Relaxed structures: amorphous Si43La24Nb19Bi14 oxide

A learned potential made each cell by melting and quenching, and DFT then relaxed it at 0 K.

A cell of the glass, with its volume free (Bi5La8Nb7O67Si15), relaxed in r2SCAN+rVV10:
102
Lattice="11.5418 0 0 0 11.5418 0 0 0 11.5418" pbc="T T T"
O 6.226 10.412 0.071
Si 9.772 3.109 0.54
Si 1.845 10.554 0.485
Nb 4.788 9.365 0.554
La 8.597 9.839 0.641
Si 5.555 2.422 0.812
O 4.234 1.474 0.911
O 6.855 1.475 1.131
O 0.982 9.349 1.084
O 9.515 1.601 1.185
Si 1.492 6.487 1.307
O 7.586 7.766 1.314
O 0.994 4.949 1.363
O 5.447 3.714 1.747
O 2.343 11.406 1.767
O 9.994 3.999 1.879
La 9.339 6.257 1.922
O 2.945 6.864 1.912
Si 3.147 1.257 2.148
Si 8.171 1.278 2.097
O 2.115 2.458 2.196
O 0.389 7.195 2.323
O 10.152 9.07 2.262
O 4.591 9.524 2.303
Si 0.203 8.813 2.401
O 8.411 11.282 2.53
Si 5.906 4.592 3.027
O 7.525 4.86 3.047
O 5.133 5.998 3.024
La 0.464 3.473 3.219
O 7.998 2.169 3.415
Si 3.649 6.564 3.359
O 3.944 0.904 3.508
O 0.723 9.547 3.74
O 2.788 5.304 4.053
O 9.641 6.684 4.162
La 10.181 10.766 4.174
O 0.333 1.081 4.296
O 3.676 7.794 4.344
La 3.207 10.023 4.319
O 5.722 3.743 4.392
Nb 8.065 3.71 4.653
O 9.84 3.611 4.842
O 2.164 2.791 5.136
O 8.698 9.021 5.334
Si 1.349 1.413 5.515
La 4.625 1.939 5.497
O 7.888 5.346 5.748
Nb 8.823 7.103 5.721
O 2.479 0.335 5.916
O 0.557 4.679 5.929
Nb 2.396 4.812 5.865
O 4.944 11.065 5.93
O 7.396 2.567 6.132
O 10.023 11.434 6.304
O 2.534 6.382 6.806
O 3.137 9.29 6.772
O 0.423 1.706 6.862
O 3.712 3.923 6.912
O 10.176 6.747 6.936
Bi 7.344 9.763 6.946
O 7.242 7.519 7.065
Bi 5.498 6.19 7.212
Si 10.651 0.911 7.322
Bi 10.431 4.608 7.301
Si 7.921 1.921 7.514
Nb 3.932 10.951 7.55
O 7.406 0.419 7.67
O 9.55 2.045 7.718
O 4.407 1.254 8.034
O 9.126 9.661 8.185
Bi 2.542 7.942 8.281
O 4.505 7.414 8.58
O 5.225 10.298 8.692
O 2.189 10.868 8.655
O 11.065 0.069 8.782
O 7.297 2.662 8.796
O 5.735 4.889 8.913
O 8.55 5.239 8.972
O 0.01 5.383 8.961
La 3.66 3.195 9.228
O 1.702 1.86 9.328
Si 1.244 0.364 9.443
Si 9.764 10.518 9.399
Bi 9.704 7.306 9.552
La 6.393 0.523 9.825
Nb 7.296 4.337 9.926
O 8.674 11.396 10.203
O 7.763 7.98 10.338
O 2.203 4.465 10.354
O 10.365 9.438 10.442
O 5.64 2.811 10.777
Nb 0.523 4.987 10.761
O 0.98 11.408 10.971
O 11.087 3.329 11.145
O 8.448 3.418 11.211
O 10.259 6.198 11.297
O 1.333 6.799 11.277
O 3.164 9.941 11.272
O 7.015 5.616 11.385
Si 6.879 7.217 11.486
O 5.306 7.642 11.519

A cell of the glass, with its volume free (Bi5La9Nb6O66Si15), relaxed in r2SCAN+rVV10:
101
Lattice="11.3279 0 0 0 11.3279 0 0 0 11.3279" pbc="T T T"
O 1.238 1.103 0.271
O 2.064 3.785 0.546
O 6.02 1.559 0.644
La 3.55 5.78 0.634
Si 6.065 11.197 0.567
Nb 9.224 3.11 0.664
O 10.663 8.574 1.032
O 7.458 10.597 1.038
O 6.104 6.431 1.097
O 9.249 1.383 1.156
O 10.781 4.055 1.176
La 8.243 8.371 1.167
O 1.775 9.589 1.295
O 7.905 3.742 1.737
Si 0.977 4.182 1.689
O 4.863 10.853 1.741
La 2.947 1.312 1.827
O 1.234 5.699 2.122
Si 0.355 9.296 2.066
O 11.004 10.832 2.198
O 3.998 6.879 2.669
O 6.168 8.777 2.786
O 1.299 3.123 2.9
Nb 5.815 6.73 2.884
Si 5.231 10.041 3.143
La 6.857 2.264 3.189
O 7.853 6.967 3.153
O 4.504 2.642 3.435
O 2.137 0.211 3.544
O 0.631 8.599 3.463
O 5.707 4.875 3.552
Nb 10.075 0.023 3.828
O 10.567 1.993 3.847
O 9.246 9.666 3.866
O 4.024 9.36 4.014
O 5.861 11.241 4.044
Bi 1.043 6.626 4.12
O 8.391 0.81 4.246
Si 0.476 2.885 4.315
Si 4.477 4.045 4.273
O 3.041 4.725 4.456
O 10.269 6.646 4.743
Bi 8.572 7.829 4.907
Si 1.608 0.405 5.019
O 0.251 4.237 5.156
O 5.313 7.273 5.209
O 0.08 11.119 5.18
O 1.472 2.035 5.329
Si 4.176 8.448 5.347
O 5.02 3.95 5.839
O 7.678 5.665 5.797
O 2.672 7.986 5.794
Bi 7.044 11.274 5.887
O 6.742 2.052 6.03
O 2.66 11.216 6.112
La 2.4 4.23 6.649
O 4.635 9.469 6.554
La 9.952 5.216 6.723
Nb 6.087 5.859 6.722
O 0.911 6.477 6.904
Si 3.892 10.853 7.058
O 5.151 0.506 7.17
Si 1.76 7.811 7.165
O 4.079 5.923 7.276
Nb 5.527 2.619 7.465
O 1.002 9.219 7.528
O 3.705 2.616 7.695
O 9.361 3.144 7.694
O 7.73 9.739 7.764
O 6.288 4.407 7.991
O 6.679 7.054 7.963
O 9.449 7.192 8.077
O 2.692 7.626 8.503
O 3.145 10.549 8.486
Si 1.514 10.288 8.68
Si 3.475 6.187 8.767
O 0.705 0.315 8.866
Nb 8.325 8.478 8.885
O 10.716 4.77 9.144
O 2.501 4.978 9.127
Si 9.786 3.422 9.199
O 5.962 2.192 9.299
Bi 5.072 9.005 9.521
O 4.594 6.507 9.884
Bi 1.745 2.39 10.012
O 9.61 9.299 9.953
O 1.361 9.503 10.117
O 10.495 2.309 10.178
O 8.484 3.702 10.245
La 10.945 6.908 10.216
La 6.871 5.567 10.258
O 6.958 8.249 10.311
O 5.592 10.845 10.42
Si 5.232 2.434 10.744
O 3.728 1.816 10.777
O 8.889 6.62 10.968
La 10.644 11.287 10.985
O 5.243 3.986 11.181
O 3.848 8.815 11.239
O 1.792 7.219 11.256
Si 2.252 8.765 11.303

A cell of the glass, with its volume free (Bi5La8Nb7O67Si15), relaxed in r2SCAN+rVV10:
102
Lattice="11.3315 0 0 0 11.3315 0 0 0 11.3315" pbc="T T T"
Si 4.419 7.752 0.057
O 8.106 2.089 0.197
O 3.156 1.341 0.264
O 6.195 4.032 0.442
O 5.045 6.281 0.446
O 5.469 8.948 0.435
La 7.928 9.311 0.403
Nb 7.053 5.771 0.967
Si 1.526 8.212 0.968
O 3.16 7.91 1.152
O 0.201 0.897 1.275
O 0.859 6.789 1.501
O 8.711 11.291 1.476
Si 8.074 1.421 1.728
O 0.502 4.187 1.925
O 1.117 9.458 1.866
O 6.462 1.228 2.092
La 1.984 2.152 2.142
O 8.695 5.638 2.233
O 9.015 8.472 2.335
Si 1.265 5.517 2.468
O 6.508 6.706 2.549
O 8.976 2.351 2.647
Bi 10.911 10.718 2.636
O 2.831 5.368 2.701
La 4.35 7.13 3.304
Si 5.693 1.783 3.44
O 4.128 2.196 3.416
Nb 8.335 7.198 3.449
O 6.63 3.1 3.745
O 1.17 0.528 3.919
La 9.881 3.939 3.951
O 0.573 5.767 3.967
O 4.993 5.098 4.324
O 6.937 8.353 4.303
O 4.067 9.816 4.539
O 5.876 0.593 4.564
O 1.233 3.023 4.558
Si 6.322 4.325 4.772
O 1.136 8.271 4.767
O 7.605 5.298 4.857
O 9.47 6.901 4.865
Si 0.592 1.607 5.044
O 10.303 1.721 5.131
Si 1.179 6.751 5.122
O 2.833 6.41 5.293
La 3.381 3.814 5.443
Si 5.042 10.784 5.361
O 10.856 10.356 5.661
O 5.052 7.464 5.836
Si 6.446 8.335 5.833
La 1.931 10.114 5.892
O 5.944 3.543 6.145
O 9.661 4.448 6.317
O 6.102 9.878 6.282
O 4.058 0.181 6.493
O 0.997 1.095 6.535
O 0.714 6.131 6.552
Si 3.747 6.899 6.628
Nb 8.612 5.971 6.661
O 7.493 7.646 6.789
O 8.337 0.004 6.898
Nb 10.207 0.222 6.865
O 3.749 2.655 7.34
O 3.968 5.545 7.432
O 3.022 8.115 7.372
Bi 7.572 2.846 7.456
Si 4.464 1.271 7.671
O 6.084 1.113 7.759
O 7.438 5.087 7.774
O 9.866 6.888 7.818
Si 0.126 6.603 7.978
O 10.073 1.877 8.06
Bi 0.43 3.155 8.299
O 2.12 10.329 8.281
O 0.571 8.136 8.355
Nb 7.237 10.615 8.399
O 10.63 10.62 8.46
O 8.366 9.098 8.978
O 0.467 5.519 9.108
O 5.589 10.082 9.07
O 3.906 1.003 9.217
Nb 2.433 8.86 9.213
Nb 10.212 8.794 9.45
O 6.71 3.165 9.453
La 4.749 4.939 9.537
O 1.311 1.618 9.61
O 7.846 0.154 9.844
O 3.915 7.471 9.856
Si 2.817 1.929 10.118
O 10.659 3.322 10.132
O 3.128 3.512 10.054
O 9.925 7.297 10.426
La 10.338 0.922 10.496
O 3.187 9.871 10.644
O 1.176 8.334 10.712
Si 7.417 3.391 10.883
O 10.131 9.89 10.947
Bi 4.841 11.047 10.919
O 8.431 4.663 11.029
Bi 10.611 5.223 11.104
O 7.45 7.078 11.181

A cell of the glass, with its volume free (Bi5La8Nb7O67Si15), relaxed in r2SCAN+rVV10:
102
Lattice="11.4902 0 0 0 11.4902 0 0 0 11.4902" pbc="T T T"
O 2.509 1.443 0.208
O 10.77 9.677 0.17
O 8.455 4.895 0.428
O 3.703 6.422 0.411
O 4.603 11.091 0.391
Bi 8.221 0.763 0.68
O 0.8 5.999 0.681
O 0.958 3.476 0.936
Nb 2.706 4.956 0.884
O 8.94 7.892 0.877
O 6.175 8.114 0.91
La 3.871 8.799 0.934
O 6.927 2.724 1.42
O 0.113 0.452 1.503
Nb 1.32 1.836 1.724
O 1.316 8.338 1.691
Nb 7.405 7.317 1.904
O 3.78 3.696 1.956
Nb 0.237 10.013 1.996
O 6.491 5.583 2.114
Si 1.008 6.802 2.114
Nb 7.682 4.14 2.352
O 9.497 3.218 2.485
O 2.25 5.949 2.685
O 8.871 5.878 2.818
O 2.767 1.492 2.886
O 10.325 9.736 2.936
O 4.063 9.245 3.107
O 11.275 6.837 3.16
Si 3.795 2.747 3.342
O 0.4 2.543 3.394
O 1.597 10.36 3.366
O 7.324 8.297 3.46
O 5.116 2.038 3.847
Si 10.461 3.146 3.785
Si 10.035 6.133 3.897
Si 2.906 9.701 4.085
O 7.456 3.867 4.214
O 10.576 4.661 4.466
O 2.929 3.442 4.553
O 10.003 2.274 5.082
O 9.478 6.946 5.17
O 2.561 8.472 5.158
O 3.483 10.746 5.237
O 6.418 5.983 5.305
Bi 1.871 1.732 5.436
Bi 7.549 7.773 5.485
Si 6.928 4.464 5.62
Bi 2.967 6.068 5.833
La 5.436 0.912 5.921
O 7.541 1.755 5.861
Si 9.054 1.479 6.147
O 5.65 3.603 6.229
O 9.393 11.369 6.214
O 8.066 4.566 6.816
Nb 3.46 9.398 6.802
O 3.459 1.681 6.853
O 0.985 2.986 6.881
O 1.122 6.065 6.953
La 10.691 4.278 7.14
O 3.866 7.518 7.182
O 5.034 10.219 7.293
O 8.83 9.111 7.431
O 9.638 2.045 7.606
O 3.587 4.739 7.581
Si 8.854 10.741 7.634
Si 5.055 4.043 7.689
O 8.777 6.637 7.808
O 2.1 10.046 7.778
O 11.14 8.015 7.933
O 7.412 11.261 8.006
O 6.04 5.329 8.069
Si 7.697 5.463 8.296
Si 9.555 7.967 8.315
Si 0.704 6.78 8.372
La 2.458 2.462 8.84
O 5.015 2.914 8.829
O 10.006 11.04 8.77
O 11.182 5.737 9.09
Nb 10.54 1.449 9.295
O 11.344 3.168 9.308
O 1.824 7.437 9.291
O 0.729 0.712 9.433
O 8.327 4.323 9.37
La 4.247 6.571 9.533
La 0.74 9.769 9.594
La 5.847 10.564 9.64
O 3.716 0.478 9.653
O 7.305 6.428 9.804
O 9.52 8.33 9.874
O 4.598 8.671 10.025
O 6.87 1.187 10.646
O 2.832 4.295 10.627
Si 7.469 5.041 10.648
O 5.978 4.526 10.903
O 9.725 1.74 10.959
La 10.744 4.55 11.121
Si 3.233 0.075 11.155
Bi 5.289 2.537 11.169
O 8.166 10.242 11.179
Si 9.287 9.073 11.319
O 2.158 10.343 11.359

A cell of the glass, with its volume free (Bi5La9Nb6O66Si15), relaxed in r2SCAN+rVV10:
101
Lattice="11.4528 0 0 0 11.4528 0 0 0 11.4528" pbc="T T T"
La 2.795 5.181 0.038
Si 5.429 7.673 0.052
O 1.119 9.75 0.343
O 4.536 8.996 0.522
O 0.172 0.963 0.597
O 3.614 0.843 0.972
O 8.768 1.044 1.119
Si 5.789 3.372 1.064
Nb 1.736 1.664 1.235
O 6.44 7.374 1.235
O 7.185 4.181 1.261
O 4.436 4.12 1.527
O 5.894 1.924 1.857
O 1.324 5.832 1.889
O 10.231 10.031 2.015
Nb 0.675 9.997 2.208
Si 4.612 0.955 2.273
O 9.977 3.703 2.337
O 3.755 6.788 2.275
O 1.25 2.642 2.736
Si 2.222 6.888 2.744
O 1.588 8.402 2.706
O 5.349 11.069 2.748
O 1.694 11.449 2.654
Bi 10.118 1.607 2.839
La 5.552 8.715 2.809
Nb 8.117 4.2 2.978
O 4.005 1.744 3.58
O 8.056 8.536 3.586
Nb 9.379 9.783 3.806
O 8.522 11.358 3.819
O 8.435 2.483 3.85
O 6.422 3.987 3.863
La 0.17 4.769 3.897
O 8.834 5.605 3.886
La 4.298 4.917 3.961
O 11.435 9.905 4.145
O 2.105 6.393 4.295
La 6.547 1.43 4.528
O 3.63 8.926 4.587
O 5.512 7.044 4.737
Bi 2.078 1.683 4.772
O 2.352 3.759 4.933
O 11.112 2.425 4.963
O 10.78 7.151 5.202
Bi 1.451 8.668 5.303
La 8.071 7.094 5.625
Si 4.649 8.156 5.584
O 9.289 9.558 5.809
O 5.876 9.273 5.854
O 0.329 5.028 6.345
O 6.146 2.617 6.359
O 7.405 11.281 6.449
O 4.844 0.15 6.509
O 9.911 0.623 6.522
Si 10.539 2.147 6.478
O 4.569 4.783 6.636
Si 11.09 6.448 6.62
O 7.16 5.226 6.738
O 1.662 10.41 6.7
Si 8.968 10.808 6.808
O 3.1 2.028 6.941
O 9.395 3.192 6.945
Si 6.037 4.089 6.918
O 3.974 7.613 6.915
Si 6.018 10.52 6.885
O 0.405 2.182 7.448
La 2.27 4.245 7.362
O 9.711 6.286 7.445
O 0.723 7.42 7.424
Si 4.041 0.986 7.665
O 7.23 7.821 7.819
Si 2.004 10.32 8.244
O 8.96 10.227 8.308
O 5.929 10.212 8.432
Bi 9.135 4.529 8.549
La 5.243 6.592 8.483
O 6.101 4.01 8.619
O 3.235 11.344 8.634
O 2.508 8.846 8.773
O 4.979 1.592 8.872
Si 1.474 7.563 8.887
O 2.242 6.21 9.223
O 11.106 4.171 9.335
Nb 7.817 8.888 9.255
O 0.783 10.671 9.286
O 3.643 3.876 9.437
Si 5.05 3.117 9.5
Bi 0.161 2.165 9.637
O 9.511 1.528 9.793
O 0.339 8.102 9.933
O 8.832 7.787 10.102
O 6.075 8.36 10.143
Si 0.219 9.644 10.453
La 5.019 10.721 10.539
O 7.412 10.748 10.64
O 4.666 6.421 10.809
O 10.195 10.173 10.791
Nb 9.022 0.199 11.002
O 5.689 2.904 10.954
O 1.89 2.969 11.4

A cell of the glass, with its volume free (Bi5La8Nb7O67Si15), relaxed in r2SCAN+rVV10:
102
Lattice="11.3868 0 0 0 11.3868 0 0 0 11.3868" pbc="T T T"
Si 9.071 0.855 0.229
O 4.131 3.356 0.216
Bi 4.757 7.639 0.252
O 5.187 9.873 0.448
Nb 2.589 4.356 0.632
Nb 1.627 9.354 0.703
Si 8.129 4.934 0.794
O 0.705 5.38 0.872
O 9.58 5.675 0.968
O 3.402 5.891 1.112
O 6.905 5.835 1.389
O 2.819 10.859 1.437
O 8.095 3.584 1.691
Si 4.45 10.661 1.655
O 9.495 1.182 1.778
La 0.609 1.523 1.856
La 5.746 2.756 1.922
Si 10.882 5.231 1.929
O 5.142 0.621 2.06
O 1.745 8.58 2.319
O 2.279 3.5 2.431
O 10.69 3.683 2.373
O 5.455 7.202 2.946
O 4.413 9.566 2.94
Si 6.656 6.038 3.041
O 11.027 6.316 3.133
O 7.069 9.434 3.104
O 0.314 10.907 3.131
Nb 9.066 2.655 3.241
Si 5.714 8.704 3.502
O 6.102 4.662 3.634
O 7.38 1.947 3.675
O 7.928 6.668 3.744
Bi 1.604 6.91 3.844
O 4.36 2.739 3.901
Si 2.774 2.919 3.906
O 9.255 10.536 4.033
O 1.955 1.531 4.056
O 10.414 1.543 4.163
La 2.372 10.492 4.219
Si 10.634 11.307 4.292
La 9.466 8.072 4.608
O 9.153 3.818 4.657
O 0.613 8.539 4.739
Bi 7.23 11.051 4.68
O 2.381 4.04 5.057
O 5.702 8.721 5.119
O 4.522 0.075 5.264
La 5.893 3.27 5.656
O 10.05 6.079 5.744
O 3.182 8.758 5.758
O 11.218 11.015 5.802
O 1.479 6.358 5.983
O 8.087 9.673 6.222
Si 1.711 4.816 6.322
Si 4.674 8.716 6.366
O 7.21 1.46 6.494
Nb 9.69 4.533 6.46
O 0.305 4.052 6.669
O 7.71 4.374 6.714
Bi 0.515 1.611 6.791
O 3.888 2.19 6.929
Nb 4.066 0.26 7.022
O 9.775 2.233 6.978
O 10.221 8.321 7.024
O 2.303 11.1 6.969
La 1.081 8.692 7.089
O 4.903 7.33 7.17
O 5.03 9.919 7.411
Si 8.387 1.603 7.612
O 2.732 4.795 7.622
Nb 9.117 9.644 7.813
O 8.593 0.131 8.282
O 5.692 3.846 8.309
O 9.362 5.211 8.295
Nb 7.527 4.486 8.706
O 6.757 6.267 8.705
O 1.519 6.943 8.741
Si 5.404 7.094 8.686
O 7.987 2.611 8.816
O 4.881 0.729 8.902
O 0.797 1.655 8.902
Si 2.643 5.805 8.931
O 10.857 10.001 8.983
Bi 4.061 2.749 9.066
O 8.077 8.952 9.082
O 4.152 6.248 9.375
O 5.483 8.36 9.685
O 10.994 3.925 9.783
La 6.543 10.693 9.912
O 2.167 4.874 10.15
La 10.989 6.023 10.079
Si 0.151 2.474 10.152
O 7.858 4.678 10.632
Si 10.821 10.111 10.6
O 10.264 1.671 10.822
O 2.857 8.496 11.056
O 11.32 8.637 11.22
O 9.398 10.648 11.192
O 7.508 1.006 11.292
O 1.308 2.636 11.323
O 0.637 10.969 11.353
